Relaxed surfaces of Na2WOF6 (Cm)

Miller indices refer to the conventional cell with roughly a = 9.1 Å, b = 8.3 Å, c = 5.4 Å, beta = 135.8°. A slab's termination, or an adsorbate's site, needn't be the most stable one. Unless it was free, the lattice is the bulk crystal's, which may come from another functional.

A (10-1) slab (24 F, 8 Na, 4 O and 4 W atoms), relaxed in r2SCAN+rVV10+U with the first 20 atoms held:
40
Lattice="6.4365 0 0 0 8.1454 0 0 0 26.2416" pbc="T T F"
F 6.222 0 11.06
F 2.652 2.909 11.474
F 2.652 5.236 11.474
W 4.22 4.073 11.686
Na 0.632 1.988 11.875
Na 0.632 6.158 11.875
F 4.771 2.249 12.088
F 6.16 4.073 12.064
F 4.771 5.897 12.088
O 2.161 0 12.591
F 3.872 4.073 13.651
F 0.302 1.163 14.065
F 0.302 6.982 14.065
W 1.869 0 14.277
Na 4.718 2.085 14.466
Na 4.718 6.06 14.466
F 3.81 0 14.654
F 2.42 1.824 14.679
F 2.42 6.321 14.679
O 6.247 4.073 15.182
O 0.622 0 7.441
F 5.074 1.158 8.882
F 5.074 6.987 8.882
W 0.176 0 9.073
Na 3.122 1.938 9.447
Na 3.122 6.207 9.447
F 0.766 1.839 9.499
F 0.766 6.306 9.499
F 2.125 0 9.591
O 4.434 4.073 9.981
F 1.682 0 16.286
F 4.287 2.903 16.547
F 4.287 5.242 16.547
W 5.87 4.073 16.872
Na 2.25 2.116 16.981
Na 2.25 6.029 16.981
F 6.435 2.24 17.114
F 6.435 5.906 17.114
F 1.332 4.073 17.474
F 5.262 4.073 18.692
